Relaxed structures from a DFT study of these cases:
- bis(ethylcyclopentadienyl)ruthenium adsorbed on a full inhibitor layer of chlorotrimethylsilane (bound by SiMe3Cl → SiC3H9* + Cl*; 2.2 per nm²) on bare TiN(100)
- the reaction [Cl]* + Ru(EtCp)2 → EtCp* + [Cl]Ru(EtCp) (Ru(EtCp)2 = bis(ethylcyclopentadienyl)ruthenium) at a full inhibitor layer of chlorotrimethylsilane (bound by SiMe3Cl → SiC3H9* + Cl*; 2.2 per nm²) on bare TiN(100)
- bis(ethylcyclopentadienyl)ruthenium adsorbed on a full inhibitor layer of chlorotrimethylsilane (bound by SiMe3Cl → SiC3H9* + Cl*; 2.2 per nm²), less one molecule per cell, on bare TiN(100)
- the reaction [Cl]* + Ru(EtCp)2 → EtCp* + [Cl]Ru(EtCp) (Ru(EtCp)2 = bis(ethylcyclopentadienyl)ruthenium) at a full inhibitor layer of chlorotrimethylsilane (bound by SiMe3Cl → SiC3H9* + Cl*; 2.2 per nm²), less one molecule per cell, on bare TiN(100)

They can include metastable forms and reference structures, such as a clean host or a free molecule. Learned potentials proposed many of the starting structures, and made any amorphous part.

A slab (C23Cl3H45N80RuSi3Ti80), relaxed in r2SCAN+rVV10 with the first 80 atoms held:
235
Lattice="13.3585 0 0 0 13.3585 0 0 0 27.5" pbc="T T F"
N 0 0 6
N 6.679 0 6
Ti 4.676 0.668 6
Ti 11.355 0.668 6
N 2.672 1.336 6
N 9.351 1.336 6
Ti 0.668 2.004 6
Ti 7.347 2.004 6
N 5.343 2.672 6
N 12.023 2.672 6
Ti 3.34 3.34 6
Ti 10.019 3.34 6
N 1.336 4.008 6
N 8.015 4.008 6
Ti 6.011 4.676 6
Ti 12.691 4.676 6
N 4.008 5.343 6
N 10.687 5.343 6
Ti 2.004 6.011 6
Ti 8.683 6.011 6
N 0 6.679 6
N 6.679 6.679 6
Ti 4.676 7.347 6
Ti 11.355 7.347 6
N 2.672 8.015 6
N 9.351 8.015 6
Ti 0.668 8.683 6
Ti 7.347 8.683 6
N 5.343 9.351 6
N 12.023 9.351 6
Ti 3.34 10.019 6
Ti 10.019 10.019 6
N 1.336 10.687 6
N 8.015 10.687 6
Ti 6.011 11.355 6
Ti 12.691 11.355 6
N 4.008 12.023 6
N 10.687 12.023 6
Ti 2.004 12.691 6
Ti 8.683 12.691 6
Ti 0 0 8.112
Ti 6.679 0 8.112
N 4.676 0.668 8.112
N 11.355 0.668 8.112
Ti 2.672 1.336 8.112
Ti 9.351 1.336 8.112
N 0.668 2.004 8.112
N 7.347 2.004 8.112
Ti 5.343 2.672 8.112
Ti 12.023 2.672 8.112
N 3.34 3.34 8.112
N 10.019 3.34 8.112
Ti 1.336 4.008 8.112
Ti 8.015 4.008 8.112
N 6.011 4.676 8.112
N 12.691 4.676 8.112
Ti 4.008 5.343 8.112
Ti 10.687 5.343 8.112
N 2.004 6.011 8.112
N 8.683 6.011 8.112
Ti 0 6.679 8.112
Ti 6.679 6.679 8.112
N 4.676 7.347 8.112
N 11.355 7.347 8.112
Ti 2.672 8.015 8.112
Ti 9.351 8.015 8.112
N 0.668 8.683 8.112
N 7.347 8.683 8.112
Ti 5.343 9.351 8.112
Ti 12.023 9.351 8.112
N 3.34 10.019 8.112
N 10.019 10.019 8.112
Ti 1.336 10.687 8.112
Ti 8.015 10.687 8.112
N 6.011 11.355 8.112
N 12.691 11.355 8.112
Ti 4.008 12.023 8.112
Ti 10.687 12.023 8.112
N 2.004 12.691 8.112
N 8.683 12.691 8.112
N 13.352 -0.001 10.242
Ti 4.656 0.674 10.219
Ti 11.333 0.661 10.226
Ti 0.689 1.987 10.236
Ti 7.368 1.992 10.238
N 5.347 2.678 10.243
N 12.026 2.673 10.241
Ti 3.32 3.322 10.224
Ti 10.001 3.334 10.226
N 1.336 4.013 10.25
N 8.012 4.007 10.246
Ti 6.029 4.698 10.226
Ti 12.708 4.702 10.224
N 10.684 5.343 10.246
Ti 1.986 6.047 10.231
Ti 8.663 6.019 10.232
N 6.679 6.682 10.239
Ti 11.377 7.342 10.232
Ti 4.683 7.354 10.227
Ti 0.679 8.652 10.226
Ti 7.339 8.676 10.235
Ti 3.333 9.992 10.228
Ti 9.988 10.035 10.233
N 1.339 10.684 10.244
Ti 6.051 11.347 10.233
Ti 12.695 11.352 10.206
N 4.011 12.014 10.238
N 10.689 12.019 10.247
Ti 2.004 12.721 10.225
Ti 8.69 12.693 10.242
N 6.678 0.001 10.253
N 2.672 1.338 10.266
N 9.352 1.335 10.268
N 4.002 5.343 10.251
N 13.355 6.677 10.25
N 2.677 8.014 10.273
N 9.355 8.017 10.255
N 5.344 9.356 10.253
N 12.02 9.351 10.251
N 8.014 10.689 10.252
Ti 5.329 2.673 12.231
Ti 12.014 2.664 12.222
Ti 4.01 5.353 12.239
Ti 1.338 10.676 12.24
Ti 3.998 12.035 12.219
Ti 6.683 0.009 12.282
N 4.682 0.665 12.316
N 11.37 0.671 12.317
N 3.344 3.362 12.332
N 10.028 3.354 12.322
Ti 1.338 4.003 12.268
Ti 8.01 4.004 12.278
N 12.684 4.648 12.298
N 5.994 4.662 12.341
Ti 10.692 5.342 12.256
N 2.007 6.003 12.331
N 8.702 6.012 12.328
N 4.687 7.343 12.334
Ti 9.348 8.019 12.258
Ti 5.339 9.351 12.274
Ti 12.02 9.36 12.253
N 3.343 10.033 12.338
N 12.705 11.335 12.267
N 5.982 11.361 12.304
Ti 10.706 12.023 12.278
N 2.004 12.681 12.344
N 8.694 12.7 12.339
Ti 0.011 13.341 12.269
Ti 9.358 1.343 12.442
N 0.654 2.005 12.358
N 7.332 2.01 12.355
Ti 6.667 6.677 12.403
Ti 13.344 6.696 12.419
N 11.341 7.355 12.367
N 0.657 8.689 12.361
N 7.349 8.686 12.361
N 10.021 10.019 12.387
Ti 8.033 10.695 12.416
Ti 2.675 1.341 12.454
Ti 2.67 8.011 12.472
H 8.624 4.139 14.486
H 7.047 0.347 14.585
H 0.898 3.642 14.574
H 10.517 5.465 14.623
H 4.872 10.285 14.727
H 2.432 10.811 14.717
H 10.829 12.866 14.688
H 5.411 12.953 14.659
H 0.082 0.289 14.81
Cl 9.47 1.436 14.814
Cl 2.815 1.452 14.805
H 11.371 3.911 14.768
H 9.428 7.338 14.847
Cl 2.77 7.962 14.801
H 6.021 8.935 14.85
C 11.681 12.205 14.841
H 6.945 3.707 14.919
Si 13.041 5.867 14.933
Si 7.239 11.159 14.911
C 13.065 12.629 14.907
Si 7.147 6.22 14.958
C 6.44 12.897 15.029
C 7.755 4.421 15.103
H 2.014 4.943 15.087
C 11.364 4.951 15.109
C 1.008 4.534 15.215
C 5.799 9.947 15.211
C 11.638 10.813 15.195
H 10.744 10.208 15.251
C 0.505 11.497 15.317
H 2.408 12.433 15.411
C 8.57 7.347 15.534
C 12.972 10.388 15.477
C 1.991 11.431 15.515
H 8.216 8.377 15.606
H 13.274 9.397 15.776
H 8.117 4.201 16.114
H 5.011 5.574 16.067
H 6.384 13.206 16.078
H 0.965 4.114 16.227
H 11.053 4.916 16.16
C 5.796 6.308 16.274
H 5.311 7.283 16.328
H 5.541 9.829 16.268
C 8.356 11.12 16.439
H 9.121 11.897 16.365
C 13.067 6.946 16.489
H 8.964 7.058 16.515
H 12.216 7.633 16.517
H 0.631 7.52 16.579
H 8.866 10.17 16.601
H 11.816 2.021 16.739
C 2.409 10.81 16.844
H 3.495 10.743 16.904
Ru 12.376 12.035 16.85
H 2.01 9.802 16.957
H 0.167 1.893 17.136
H 6.217 6.073 17.258
H 7.752 11.33 17.33
H 12.987 6.296 17.368
C 12.518 1.833 17.558
H 2.047 11.419 17.672
H 10.091 0.163 17.808
C 12.291 0.449 18.078
H 12.519 3.896 18.237
C 11.034 13.125 18.158
C 12.342 2.898 18.643
C 13.286 12.917 18.607
C 11.253 11.824 18.706
H 0.981 13.144 18.684
H 10.498 11.068 18.861
C 12.65 11.694 18.986
H 11.33 2.873 19.051
H 13.136 10.824 19.399
H 13.04 2.737 19.466

A slab (C9Cl3H27N80Si3Ti80), relaxed in r2SCAN+rVV10 with the first 80 atoms held:
202
Lattice="13.3585 0 0 0 13.3585 0 0 0 25" pbc="T T F"
N 0 0 6
N 6.679 0 6
Ti 4.676 0.668 6
Ti 11.355 0.668 6
N 2.672 1.336 6
N 9.351 1.336 6
Ti 0.668 2.004 6
Ti 7.347 2.004 6
N 5.343 2.672 6
N 12.023 2.672 6
Ti 3.34 3.34 6
Ti 10.019 3.34 6
N 1.336 4.008 6
N 8.015 4.008 6
Ti 6.011 4.676 6
Ti 12.691 4.676 6
N 4.008 5.343 6
N 10.687 5.343 6
Ti 2.004 6.011 6
Ti 8.683 6.011 6
N 0 6.679 6
N 6.679 6.679 6
Ti 4.676 7.347 6
Ti 11.355 7.347 6
N 2.672 8.015 6
N 9.351 8.015 6
Ti 0.668 8.683 6
Ti 7.347 8.683 6
N 5.343 9.351 6
N 12.023 9.351 6
Ti 3.34 10.019 6
Ti 10.019 10.019 6
N 1.336 10.687 6
N 8.015 10.687 6
Ti 6.011 11.355 6
Ti 12.691 11.355 6
N 4.008 12.023 6
N 10.687 12.023 6
Ti 2.004 12.691 6
Ti 8.683 12.691 6
Ti 0 0 8.112
Ti 6.679 0 8.112
N 4.676 0.668 8.112
N 11.355 0.668 8.112
Ti 2.672 1.336 8.112
Ti 9.351 1.336 8.112
N 0.668 2.004 8.112
N 7.347 2.004 8.112
Ti 5.343 2.672 8.112
Ti 12.023 2.672 8.112
N 3.34 3.34 8.112
N 10.019 3.34 8.112
Ti 1.336 4.008 8.112
Ti 8.015 4.008 8.112
N 6.011 4.676 8.112
N 12.691 4.676 8.112
Ti 4.008 5.343 8.112
Ti 10.687 5.343 8.112
N 2.004 6.011 8.112
N 8.683 6.011 8.112
Ti 0 6.679 8.112
Ti 6.679 6.679 8.112
N 4.676 7.347 8.112
N 11.355 7.347 8.112
Ti 2.672 8.015 8.112
Ti 9.351 8.015 8.112
N 0.668 8.683 8.112
N 7.347 8.683 8.112
Ti 5.343 9.351 8.112
Ti 12.023 9.351 8.112
N 3.34 10.019 8.112
N 10.019 10.019 8.112
Ti 1.336 10.687 8.112
Ti 8.015 10.687 8.112
N 6.011 11.355 8.112
N 12.691 11.355 8.112
Ti 4.008 12.023 8.112
Ti 10.687 12.023 8.112
N 2.004 12.691 8.112
N 8.683 12.691 8.112
N 13.352 -0.001 10.24
Ti 4.657 0.675 10.219
Ti 11.33 0.669 10.213
Ti 0.693 1.99 10.225
Ti 7.372 1.992 10.242
N 5.35 2.677 10.245
N 12.027 2.675 10.241
Ti 3.326 3.318 10.225
Ti 10.001 3.336 10.229
N 8.013 4.008 10.25
Ti 6.03 4.698 10.229
Ti 12.704 4.701 10.225
Ti 1.991 6.049 10.229
Ti 8.665 6.016 10.236
N 6.678 6.68 10.243
N 13.356 6.676 10.245
Ti 11.377 7.341 10.229
Ti 4.681 7.352 10.228
Ti 0.681 8.653 10.217
Ti 7.335 8.674 10.229
N 12.02 9.352 10.249
Ti 3.33 9.991 10.226
Ti 9.986 10.031 10.221
N 1.338 10.687 10.243
N 8.011 10.688 10.248
Ti 6.05 11.347 10.231
Ti 12.696 11.349 10.226
N 4.013 12.014 10.239
N 10.689 12.02 10.246
Ti 2.011 12.721 10.215
Ti 8.684 12.694 10.233
N 6.676 0.002 10.255
N 2.674 1.338 10.265
N 9.352 1.336 10.268
N 1.338 4.015 10.251
N 4.003 5.341 10.252
N 10.684 5.343 10.251
N 2.678 8.015 10.272
N 9.354 8.016 10.252
N 5.342 9.355 10.254
Ti 5.329 2.671 12.234
Ti 12.014 2.667 12.223
Ti 4.007 5.355 12.242
Ti 12.014 9.358 12.241
Ti 1.336 10.677 12.233
Ti 4.002 12.034 12.22
Ti 10.69 12.028 12.246
Ti 0.012 13.357 12.233
Ti 6.687 0.006 12.287
N 4.683 0.664 12.318
N 11.381 0.661 12.311
N 0.657 2.006 12.345
N 3.344 3.354 12.347
N 10.031 3.35 12.329
Ti 1.341 3.997 12.26
Ti 8.015 4 12.288
N 12.691 4.645 12.304
N 5.993 4.659 12.336
Ti 10.696 5.346 12.268
N 2.008 6.005 12.342
N 8.703 6.015 12.335
N 4.684 7.343 12.339
Ti 9.348 8.019 12.252
N 0.656 8.692 12.347
Ti 5.334 9.35 12.272
N 3.34 10.039 12.333
N 5.979 11.36 12.303
N 2 12.676 12.329
N 8.694 12.697 12.321
N 7.34 2.006 12.364
Ti 6.671 6.679 12.409
Ti 13.357 6.695 12.392
N 11.34 7.362 12.354
N 7.347 8.683 12.363
N 10.021 10.021 12.39
Ti 8.027 10.684 12.402
N 12.693 11.355 12.384
Ti 2.675 1.333 12.476
Ti 9.368 1.337 12.464
Ti 2.672 8.017 12.488
H 8.628 4.111 14.481
H 7.151 0.351 14.602
H 10.427 5.638 14.573
H 5.502 12.978 14.682
Cl 2.724 1.287 14.798
Cl 9.603 1.317 14.793
H 0.879 3.904 14.836
H 11.308 4.091 14.776
Cl 2.76 8.083 14.8
H 4.932 10.319 14.783
H 6.947 3.625 14.867
Si 12.939 6.071 14.916
Si 7.301 11.162 14.895
Si 7.08 6.148 14.969
H 9.256 7.476 15.013
H 6.051 8.954 14.966
C 6.534 12.907 15.04
C 7.733 4.358 15.078
C 11.274 5.141 15.079
C 5.855 9.986 15.278
H 1.897 5.256 15.393
C 0.898 4.818 15.452
C 8.421 7.279 15.7
H 4.869 5.426 15.88
H 11.915 8.074 15.969
H 7.985 8.245 15.958
H 8.077 4.131 16.094
H 10.949 5.135 16.126
H 6.488 13.2 16.095
C 5.633 6.15 16.18
H 5.144 7.122 16.247
C 12.805 7.47 16.176
H 0.319 8.123 16.151
H 9.205 10.17 16.216
H 9.28 11.935 16.156
H 5.604 9.939 16.343
C 8.605 11.081 16.258
H 0.749 4.463 16.478
H 8.862 6.86 16.611
H 5.975 5.865 17.181
H 12.701 7.073 17.191
H 8.142 11.139 17.249

A slab (C9Cl3H27N80Si3Ti80), relaxed in r2SCAN+rVV10 with the first 80 atoms held:
202
Lattice="13.3585 0 0 0 13.3585 0 0 0 25" pbc="T T F"
N 0 0 6
N 6.679 0 6
Ti 4.676 0.668 6
Ti 11.355 0.668 6
N 2.672 1.336 6
N 9.351 1.336 6
Ti 0.668 2.004 6
Ti 7.347 2.004 6
N 5.343 2.672 6
N 12.023 2.672 6
Ti 3.34 3.34 6
Ti 10.019 3.34 6
N 1.336 4.008 6
N 8.015 4.008 6
Ti 6.011 4.676 6
Ti 12.691 4.676 6
N 4.008 5.343 6
N 10.687 5.343 6
Ti 2.004 6.011 6
Ti 8.683 6.011 6
N 0 6.679 6
N 6.679 6.679 6
Ti 4.676 7.347 6
Ti 11.355 7.347 6
N 2.672 8.015 6
N 9.351 8.015 6
Ti 0.668 8.683 6
Ti 7.347 8.683 6
N 5.343 9.351 6
N 12.023 9.351 6
Ti 3.34 10.019 6
Ti 10.019 10.019 6
N 1.336 10.687 6
N 8.015 10.687 6
Ti 6.011 11.355 6
Ti 12.691 11.355 6
N 4.008 12.023 6
N 10.687 12.023 6
Ti 2.004 12.691 6
Ti 8.683 12.691 6
Ti 0 0 8.112
Ti 6.679 0 8.112
N 4.676 0.668 8.112
N 11.355 0.668 8.112
Ti 2.672 1.336 8.112
Ti 9.351 1.336 8.112
N 0.668 2.004 8.112
N 7.347 2.004 8.112
Ti 5.343 2.672 8.112
Ti 12.023 2.672 8.112
N 3.34 3.34 8.112
N 10.019 3.34 8.112
Ti 1.336 4.008 8.112
Ti 8.015 4.008 8.112
N 6.011 4.676 8.112
N 12.691 4.676 8.112
Ti 4.008 5.343 8.112
Ti 10.687 5.343 8.112
N 2.004 6.011 8.112
N 8.683 6.011 8.112
Ti 0 6.679 8.112
Ti 6.679 6.679 8.112
N 4.676 7.347 8.112
N 11.355 7.347 8.112
Ti 2.672 8.015 8.112
Ti 9.351 8.015 8.112
N 0.668 8.683 8.112
N 7.347 8.683 8.112
Ti 5.343 9.351 8.112
Ti 12.023 9.351 8.112
N 3.34 10.019 8.112
N 10.019 10.019 8.112
Ti 1.336 10.687 8.112
Ti 8.015 10.687 8.112
N 6.011 11.355 8.112
N 12.691 11.355 8.112
Ti 4.008 12.023 8.112
Ti 10.687 12.023 8.112
N 2.004 12.691 8.112
N 8.683 12.691 8.112
N 13.352 -0.001 10.24
Ti 4.655 0.672 10.217
Ti 11.329 0.672 10.214
Ti 0.693 1.99 10.222
Ti 7.375 1.993 10.24
N 5.352 2.675 10.239
N 12.028 2.677 10.243
Ti 3.33 3.323 10.224
Ti 10.005 3.336 10.229
Ti 6.026 4.704 10.228
Ti 12.7 4.7 10.229
Ti 2.001 6.045 10.233
Ti 8.669 6.013 10.237
N -0.001 6.675 10.245
N 6.676 6.681 10.25
Ti 4.68 7.349 10.242
Ti 11.382 7.341 10.226
N 9.354 8.016 10.25
Ti 0.68 8.649 10.22
Ti 7.334 8.678 10.224
N 12.022 9.352 10.249
Ti 3.332 9.992 10.227
Ti 9.989 10.032 10.218
N 1.339 10.686 10.244
N 8.013 10.688 10.245
Ti 6.05 11.346 10.23
Ti 12.697 11.349 10.229
N 4.013 12.013 10.237
N 10.691 12.021 10.246
Ti 2.012 12.721 10.212
Ti 8.686 12.694 10.231
N 6.677 0.002 10.254
N 2.675 1.338 10.263
N 9.353 1.337 10.268
N 1.338 4.015 10.251
N 8.014 4.008 10.251
N 4.005 5.342 10.257
N 10.685 5.343 10.253
N 2.679 8.015 10.275
N 5.342 9.353 10.255
Ti 5.327 2.664 12.222
Ti 12.015 2.67 12.228
Ti 1.341 3.996 12.247
Ti 9.35 8.022 12.242
Ti 12.019 9.357 12.243
Ti 1.335 10.679 12.234
Ti 4.002 12.037 12.218
Ti 10.693 12.028 12.247
Ti 0.013 13.357 12.233
Ti 6.691 0.004 12.28
N 4.683 0.664 12.32
N 11.382 0.66 12.311
N 0.658 2.006 12.34
N 3.344 3.346 12.331
N 10.03 3.353 12.335
Ti 8.017 3.994 12.285
N 6.002 4.647 12.294
N 12.696 4.649 12.336
Ti 10.692 5.349 12.277
Ti 4.009 5.353 12.276
N 4.679 7.349 12.343
N 11.335 7.367 12.325
N 0.657 8.693 12.336
Ti 5.336 9.353 12.28
N 3.342 10.044 12.326
N 5.982 11.365 12.297
N 2.001 12.679 12.331
N 8.695 12.695 12.325
N 7.341 2 12.357
N 2.006 6.003 12.366
N 8.694 6.019 12.357
Ti 0.012 6.677 12.394
Ti 6.694 6.685 12.416
N 7.35 8.678 12.367
N 10.024 10.02 12.386
Ti 8.034 10.685 12.393
N 12.695 11.355 12.386
Ti 2.674 1.336 12.475
Ti 9.371 1.337 12.464
Ti 2.671 8.026 12.486
H 7.278 3.409 14.448
H 10.214 6.182 14.632
H 4.892 10.276 14.618
H 7.227 0.272 14.661
H 4.5 4.126 14.717
H 11.033 4.582 14.654
H 3.892 5.82 14.719
H 5.551 12.961 14.685
Cl 2.708 1.343 14.798
Cl 9.604 1.327 14.792
Cl 2.693 8.207 14.807
H 8.618 4.49 14.922
Si 6.43 5.793 14.914
Si 12.724 6.485 14.939
H 5.999 8.903 14.891
Si 7.268 11.085 14.88
C 7.559 4.266 15.082
C 4.65 5.132 15.126
C 11.035 5.6 15.073
C 6.569 12.851 15.075
H 11.622 8.72 15.167
C 5.782 9.941 15.17
H 0.615 4.436 15.619
C 12.421 8.19 15.705
H 13.326 8.799 15.671
C 0.537 5.46 16.001
H 1.538 5.892 16.009
H 7.507 3.843 16.092
H 10.743 5.457 16.12
H 6.498 13.124 16.133
H 4.382 5.053 16.184
H 8.955 9.815 16.221
H 5.453 9.907 16.213
H 9.345 11.537 16.174
C 8.526 10.819 16.26
H 7.738 7.372 16.385
C 6.802 6.813 16.463
H 6.004 7.527 16.671
H 12.099 8.119 16.749
H 0.183 5.391 17.035
H 8.066 10.95 17.245
H 6.883 6.142 17.325

A slab (C23Cl3H45N80RuSi3Ti80), relaxed in r2SCAN+rVV10 with the first 80 atoms held:
235
Lattice="13.3585 0 0 0 13.3585 0 0 0 27.5" pbc="T T F"
N 0 0 6
N 6.679 0 6
Ti 4.676 0.668 6
Ti 11.355 0.668 6
N 2.672 1.336 6
N 9.351 1.336 6
Ti 0.668 2.004 6
Ti 7.347 2.004 6
N 5.343 2.672 6
N 12.023 2.672 6
Ti 3.34 3.34 6
Ti 10.019 3.34 6
N 1.336 4.008 6
N 8.015 4.008 6
Ti 6.011 4.676 6
Ti 12.691 4.676 6
N 4.008 5.343 6
N 10.687 5.343 6
Ti 2.004 6.011 6
Ti 8.683 6.011 6
N 0 6.679 6
N 6.679 6.679 6
Ti 4.676 7.347 6
Ti 11.355 7.347 6
N 2.672 8.015 6
N 9.351 8.015 6
Ti 0.668 8.683 6
Ti 7.347 8.683 6
N 5.343 9.351 6
N 12.023 9.351 6
Ti 3.34 10.019 6
Ti 10.019 10.019 6
N 1.336 10.687 6
N 8.015 10.687 6
Ti 6.011 11.355 6
Ti 12.691 11.355 6
N 4.008 12.023 6
N 10.687 12.023 6
Ti 2.004 12.691 6
Ti 8.683 12.691 6
Ti 0 0 8.112
Ti 6.679 0 8.112
N 4.676 0.668 8.112
N 11.355 0.668 8.112
Ti 2.672 1.336 8.112
Ti 9.351 1.336 8.112
N 0.668 2.004 8.112
N 7.347 2.004 8.112
Ti 5.343 2.672 8.112
Ti 12.023 2.672 8.112
N 3.34 3.34 8.112
N 10.019 3.34 8.112
Ti 1.336 4.008 8.112
Ti 8.015 4.008 8.112
N 6.011 4.676 8.112
N 12.691 4.676 8.112
Ti 4.008 5.343 8.112
Ti 10.687 5.343 8.112
N 2.004 6.011 8.112
N 8.683 6.011 8.112
Ti 0 6.679 8.112
Ti 6.679 6.679 8.112
N 4.676 7.347 8.112
N 11.355 7.347 8.112
Ti 2.672 8.015 8.112
Ti 9.351 8.015 8.112
N 0.668 8.683 8.112
N 7.347 8.683 8.112
Ti 5.343 9.351 8.112
Ti 12.023 9.351 8.112
N 3.34 10.019 8.112
N 10.019 10.019 8.112
Ti 1.336 10.687 8.112
Ti 8.015 10.687 8.112
N 6.011 11.355 8.112
N 12.691 11.355 8.112
Ti 4.008 12.023 8.112
Ti 10.687 12.023 8.112
N 2.004 12.691 8.112
N 8.683 12.691 8.112
N 6.679 0.001 10.249
N 13.35 0 10.247
Ti 4.658 0.672 10.21
Ti 11.341 0.667 10.224
Ti 0.685 1.976 10.237
Ti 7.372 1.996 10.235
N 5.351 2.678 10.239
N 12.028 2.675 10.248
Ti 3.329 3.326 10.219
Ti 10.005 3.333 10.232
Ti 6.029 4.703 10.228
Ti 12.701 4.697 10.229
Ti 1.997 6.049 10.229
Ti 8.669 6.013 10.236
N 6.677 6.681 10.247
N 13.357 6.674 10.243
Ti 11.381 7.335 10.224
Ti 4.682 7.353 10.24
N 9.355 8.015 10.25
Ti 0.679 8.649 10.219
Ti 7.334 8.677 10.226
N 12.022 9.354 10.247
Ti 3.334 9.992 10.225
Ti 9.989 10.032 10.221
N 1.338 10.686 10.242
N 8.014 10.687 10.245
Ti 6.053 11.342 10.227
Ti 12.7 11.364 10.232
N 4.01 12.015 10.237
Ti 1.997 12.724 10.225
Ti 8.69 12.695 10.231
N 2.674 1.339 10.264
N 9.355 1.336 10.267
N 1.337 4.011 10.251
N 8.015 4.008 10.25
N 4.005 5.345 10.254
N 10.685 5.34 10.251
N 2.679 8.016 10.274
N 5.343 9.353 10.253
N 10.69 12.02 10.25
Ti 5.33 2.669 12.224
Ti 12.017 2.667 12.237
Ti 1.343 3.999 12.245
Ti 9.35 8.022 12.241
Ti 12.018 9.352 12.236
Ti 1.34 10.672 12.23
Ti 4.006 12.035 12.214
Ti 6.688 0.006 12.267
N 4.695 0.66 12.297
N 11.367 0.664 12.316
N 7.335 2.001 12.347
N 3.348 3.362 12.318
N 10.03 3.351 12.337
Ti 8.015 3.995 12.286
N 12.695 4.65 12.336
N 5.998 4.652 12.308
Ti 10.691 5.348 12.272
Ti 4.01 5.357 12.259
N 8.698 6.018 12.347
N 11.335 7.363 12.328
N 0.652 8.691 12.329
Ti 5.334 9.35 12.281
N 3.343 10.043 12.324
N 5.982 11.367 12.295
Ti 10.692 12.026 12.258
N 2.013 12.68 12.342
N 8.69 12.691 12.329
Ti 0.002 13.356 12.305
Ti 2.689 1.345 12.442
N 0.668 2.013 12.364
N 2.006 6.004 12.366
Ti 0.007 6.674 12.401
Ti 6.693 6.684 12.413
N 4.678 7.349 12.355
N 7.351 8.676 12.361
N 10.024 10.018 12.393
Ti 8.029 10.685 12.396
N 12.696 11.339 12.355
Ti 9.363 1.337 12.462
Ti 2.666 8.024 12.474
H 0.794 12.865 14.331
H 7.04 3.356 14.62
H 8.597 4.233 14.592
H 10.23 5.99 14.556
H 4.793 10.256 14.598
H 7.148 0.195 14.687
H 4.413 4.643 14.735
H 5.477 12.887 14.749
Cl 9.475 1.348 14.788
Cl 3.002 1.452 14.771
H 11.14 4.455 14.761
Cl 2.601 8.251 14.807
H 5.858 8.839 14.806
Si 6.623 5.858 14.94
Si 12.72 6.455 14.948
Si 7.193 11.005 14.874
C 13.279 13.134 14.929
C 7.586 4.213 15.03
C 11.066 5.502 15.084
C 5.682 9.877 15.122
H 12.116 11.205 15.11
C 6.503 12.768 15.114
H 11.513 8.628 15.179
C 4.847 5.391 15.419
H 4.191 6.264 15.437
C 12.294 12.216 15.448
H 0.471 1.848 15.57
H 0.662 4.446 15.641
C 13.196 0.984 15.701
C 12.342 8.147 15.719
H 13.212 8.807 15.678
C 0.541 5.46 16.04
H 7.784 3.934 16.07
H 10.721 5.456 16.124
H 1.529 5.919 16.086
H 8.406 7.138 16.14
H 8.837 9.685 16.231
H 5.362 9.807 16.168
H 9.241 11.403 16.19
H 6.466 13.03 16.178
C 8.417 10.692 16.275
H 4.803 4.919 16.408
C 7.366 6.875 16.355
H 2.451 10.663 16.508
C 11.619 12.877 16.515
H 6.825 7.801 16.55
C 12.164 0.832 16.67
H 12.024 8.067 16.765
H 11.019 2.56 17.045
Ru 0.381 12.671 16.997
H 0.154 5.362 17.061
H 10.82 12.458 17.106
H 3.234 13.186 17.073
H 7.361 6.282 17.276
H 7.951 10.823 17.258
C 2.052 11.298 17.286
C 11.694 1.9 17.604
H 1.713 2.334 17.623
C 2.473 12.629 17.599
H 12.553 2.513 17.897
H 3.354 1.975 18.137
H 0.465 10.012 18.2
C 1.001 10.949 18.186
C 2.348 2.195 18.5
H 10.056 0.849 18.561
C 1.686 13.112 18.694
C 10.974 1.371 18.837
H 2.392 3.136 19.049
C 0.775 12.064 19.049
H 11.608 0.671 19.385
C 1.816 1.074 19.385
H 10.702 2.187 19.507
H 0.839 1.351 19.793
H 0.043 12.114 19.841
H 2.479 0.949 20.251
